Relaxed structures: P21 Te2O5(100) on Pnma Ca2Ge(001)

1 cell of Te2O5(100) on 1 of Ca2Ge(001), with [010] along [010]; the film is strained by +3.0% and −3.6% in the plane and −0.6% along its normal. The learned potential PET-MAD placed the film on the substrate, for up to three pairs of terminations. DFT then relaxed up to 6 Å on each side of the interface, with the rest of the substrate held and the rest of the film rigid, and the same atoms of each slab alone.

The interface (20 Ca, 10 Ge, 40 O and 16 Te atoms), relaxed in r2SCAN+rVV10:
86
Lattice="4.8228 0 0 0 7.6155 0 0 0 56" pbc="T T F"
Ca 3.617 3.532 6.716
Ge 1.203 1.95 7.374
Ca 1.197 6.615 7.374
Ca 3.615 1.082 8.876
Ge 3.609 5.694 8.999
Ca 1.204 3.701 9.766
Ca 1.208 7.516 11.045
Ge 3.617 1.931 11.724
Ca 3.617 4.983 11.965
Ca 1.206 2.633 13.338
Ge 1.206 5.685 13.579
Ca 3.617 0.141 14.256
Ca 3.617 3.948 15.546
Ge 1.206 1.877 16.224
Ca 1.206 6.441 16.465
Ca 3.617 1.175 17.838
Ge 3.617 5.738 18.079
Ca 1.206 3.667 18.756
Ca 1.206 7.475 20.046
Ge 3.617 1.931 20.723
Ca 3.617 4.983 20.964
Ca 1.206 2.633 22.337
Ge 1.206 5.685 22.578
Ca 3.651 0.124 23.22
Ca 3.581 3.794 24.571
Ge 1.115 1.868 25.206
Ca 1.25 6.404 25.516
Ca 3.475 0.925 26.885
Ge 3.692 5.417 27.181
O 2.28 6.651 27.549
Ca 0.873 3.451 28.29
O 4.354 1.657 28.717
Te 0.741 6.798 29.111
O 1.665 5.228 29.853
Te 3.205 2.381 30.194
O 4.622 3.692 30.267
O 2.262 0.359 30.535
O 4.526 6.454 30.863
O 4.245 1.481 31.546
Te 0.962 4.654 31.71
O 2.279 3.313 31.786
Te 3.323 7.465 32.048
O 2.436 5.865 32.444
O 2.24 0.893 33.26
O 4.648 7.11 33.402
O 0.092 2.226 34.139
Te 0.888 0.601 34.586
O 1.847 6.651 35.145
Te 3.654 3.553 35.152
O 0.343 4.655 35.227
O 2.078 1.614 35.819
O 4.498 0.052 36.047
O 2.752 4.607 36.635
O 4.261 2.613 36.715
Te 1.242 5.712 36.708
Te 3.294 1.052 37.276
O 2.505 7.039 37.729
O 2.222 2.246 38.388
O 4.64 0.768 38.617
O 0.092 3.581 39.29
Te 0.888 1.955 39.737
O 1.847 0.39 40.297
Te 3.654 4.908 40.303
O 0.343 6.01 40.378
O 2.078 2.968 40.97
O 4.498 1.407 41.198
O 2.752 5.962 41.787
O 4.261 3.968 41.866
Te 1.242 7.066 41.859
Te 3.294 2.406 42.428
O 2.505 0.779 42.88
O 2.269 3.533 43.638
O 4.666 2.087 43.753
O 0.031 4.79 44.454
Te 0.881 3.211 44.936
O 1.827 1.647 45.492
Te 3.591 6.169 45.471
O 0.296 7.268 45.475
O 1.996 4.234 46.264
O 4.466 2.608 46.422
O 4.209 5.225 47.023
O 2.726 7.25 46.967
Te 1.157 0.675 47.05
Te 3.296 3.588 47.621
O 2.191 2.105 48.077
O 3.909 3.85 49.276

The strained slab of P21 Te2O5(100) alone (40 O and 16 Te atoms), relaxed in r2SCAN+rVV10:
56
Lattice="4.8228 0 0 0 7.6155 0 0 0 34.56" pbc="T T F"
O 1.474 6.863 6.533
O 4.624 1.003 7.757
Te 0.893 7.137 8.185
Te 3.602 2.444 8.755
O 1.795 5.51 8.783
O 0.352 3.456 8.861
O 2.075 0.496 9.367
O 4.416 6.51 9.538
O 4.231 1.473 10.32
O 2.741 3.49 10.315
Te 1.207 4.559 10.332
Te 3.302 7.523 10.857
O 2.457 5.955 11.336
O 2.248 1.018 12.031
O 4.677 7.207 12.162
O 0.096 2.329 12.911
Te 0.892 0.704 13.359
Te 3.658 3.656 13.925
O 1.85 6.754 13.918
O 0.346 4.758 14
O 2.082 1.717 14.592
O 4.502 0.155 14.82
O 2.756 4.71 15.408
O 4.264 2.716 15.487
Te 1.245 5.815 15.48
Te 3.298 1.155 16.049
O 2.508 7.142 16.502
O 2.225 2.349 17.16
O 4.644 0.872 17.389
O 0.096 3.684 18.063
Te 0.892 2.058 18.51
O 1.85 0.493 19.069
Te 3.658 5.011 19.076
O 0.346 6.113 19.151
O 2.082 3.071 19.743
O 4.502 1.51 19.971
O 4.264 4.071 20.639
O 2.756 6.065 20.559
Te 1.245 7.169 20.631
Te 3.298 2.509 21.2
O 2.508 0.882 21.653
O 2.273 3.636 22.411
O 4.669 2.19 22.525
O 0.035 4.893 23.226
Te 0.885 3.313 23.708
Te 3.595 6.272 24.244
O 0.3 7.371 24.248
O 1.83 1.75 24.265
O 1.999 4.337 25.036
O 4.469 2.711 25.195
O 2.73 7.353 25.739
Te 1.161 0.778 25.823
O 4.213 5.328 25.796
Te 3.3 3.691 26.393
O 2.194 2.208 26.85
O 3.912 3.953 28.049

The interface (20 Ca, 10 Ge, 40 O and 16 Te atoms), relaxed in r2SCAN+rVV10:
86
Lattice="4.8228 0 0 0 7.6155 0 0 0 56" pbc="T T F"
Ca 3.617 3.532 6.625
Ge 1.203 1.95 7.284
Ca 1.197 6.615 7.283
Ca 3.615 1.082 8.785
Ge 3.609 5.694 8.908
Ca 1.204 3.701 9.675
Ca 1.208 7.516 10.954
Ge 3.617 1.931 11.633
Ca 3.617 4.983 11.874
Ca 1.206 2.633 13.247
Ge 1.206 5.685 13.488
Ca 3.617 0.141 14.165
Ca 3.617 3.948 15.455
Ge 1.206 1.877 16.133
Ca 1.206 6.441 16.373
Ca 3.617 1.175 17.747
Ge 3.617 5.738 17.988
Ca 1.206 3.667 18.665
Ca 1.206 7.475 19.955
Ge 3.617 1.931 20.632
Ca 3.617 4.983 20.873
Ca 1.206 2.633 22.246
Ge 1.206 5.685 22.487
Ca 3.556 0.109 23.169
Ca 3.703 3.845 24.42
Ge 1.301 1.915 25.149
Ca 1.088 6.528 25.453
Ge 3.455 5.486 26.818
Ca 3.709 1.086 26.873
O 4.804 6.69 27.669
Ca 1.011 4.165 28.068
O 4.712 1.706 28.839
Te 1.08 7.612 29.135
O 1.86 5.76 29.786
Te 3.424 2.857 30.12
O 0.006 4.136 30.085
O 4.678 7.1 30.607
O 2.277 0.896 30.667
O 4.391 2.009 31.541
Te 1.228 5.186 31.53
O 2.454 3.753 31.63
Te 3.537 0.342 32.04
O 2.752 6.274 32.35
O 2.523 1.317 33.332
O 0.125 7.551 33.295
O 0.314 2.634 34.152
Te 1.109 1.008 34.599
Te 3.875 3.96 35.165
O 0.564 5.062 35.24
O 2.068 7.058 35.159
O 2.3 2.021 35.832
O 4.72 0.46 36.06
O 2.974 5.014 36.649
O 4.482 3.02 36.728
Te 1.463 6.119 36.721
Te 3.516 1.459 37.29
O 2.726 7.447 37.742
O 2.443 2.653 38.401
O 0.039 1.176 38.63
O 0.314 3.988 39.303
Te 1.109 2.362 39.751
O 2.068 0.797 40.31
Te 3.875 5.315 40.317
O 0.564 6.417 40.392
O 2.3 3.376 40.984
O 4.72 1.814 41.211
O 2.974 6.369 41.8
O 4.482 4.375 41.879
Te 1.463 7.474 41.872
Te 3.516 2.814 42.441
O 2.726 1.186 42.894
O 2.491 3.945 43.649
O 0.06 2.495 43.773
O 0.253 5.199 44.457
Te 1.102 3.621 44.947
O 0.521 0.063 45.477
O 2.053 2.059 45.501
Te 3.816 6.579 45.473
O 2.213 4.644 46.276
O 4.696 3.022 46.444
O 2.953 0.044 46.968
O 4.435 5.632 47.021
Te 1.383 1.083 47.056
Te 3.512 4.003 47.629
O 2.422 2.507 48.086
O 4.067 4.307 49.295

The strained slab of P21 Te2O5(100) alone (40 O and 16 Te atoms), relaxed in r2SCAN+rVV10:
56
Lattice="4.8228 0 0 0 7.6155 0 0 0 34.56" pbc="T T F"
O 1.691 7.235 6.53
O 0.02 1.377 7.755
Te 1.112 7.51 8.182
Te 3.822 2.818 8.752
O 2.014 5.884 8.781
O 0.573 3.83 8.86
O 2.294 0.87 9.364
O 4.636 6.884 9.536
O 4.45 1.847 10.318
O 2.961 3.864 10.312
Te 1.427 4.934 10.33
Te 3.522 0.282 10.855
O 2.676 6.33 11.334
O 2.47 1.393 12.029
O 0.074 7.582 12.16
O 0.316 2.705 12.909
Te 1.112 1.079 13.356
Te 3.878 4.032 13.922
O 2.071 7.129 13.916
O 0.567 5.134 13.997
O 2.302 2.092 14.589
O 4.722 0.531 14.817
O 2.976 5.086 15.406
O 4.485 3.091 15.485
Te 1.466 6.19 15.478
Te 3.518 1.53 16.047
O 2.729 7.518 16.499
O 2.446 2.725 17.158
O 0.041 1.247 17.387
O 0.316 4.06 18.06
Te 1.112 2.434 18.507
O 2.071 0.869 19.067
Te 3.878 5.386 19.074
O 0.567 6.488 19.148
O 2.302 3.447 19.741
O 4.722 1.886 19.968
O 4.485 4.446 20.636
O 2.976 6.441 20.557
Te 1.466 7.545 20.629
Te 3.518 2.885 21.198
O 2.729 1.257 21.651
O 2.494 4.016 22.406
O 0.062 2.566 22.53
O 0.256 5.271 23.214
Te 1.105 3.692 23.704
O 0.524 0.135 24.234
Te 3.819 6.65 24.23
O 2.056 2.13 24.258
O 2.216 4.716 25.032
O 4.699 3.094 25.201
O 2.955 0.116 25.725
Te 1.385 1.154 25.813
O 4.437 5.703 25.778
Te 3.515 4.075 26.386
O 2.425 2.578 26.842
O 4.07 4.378 28.052
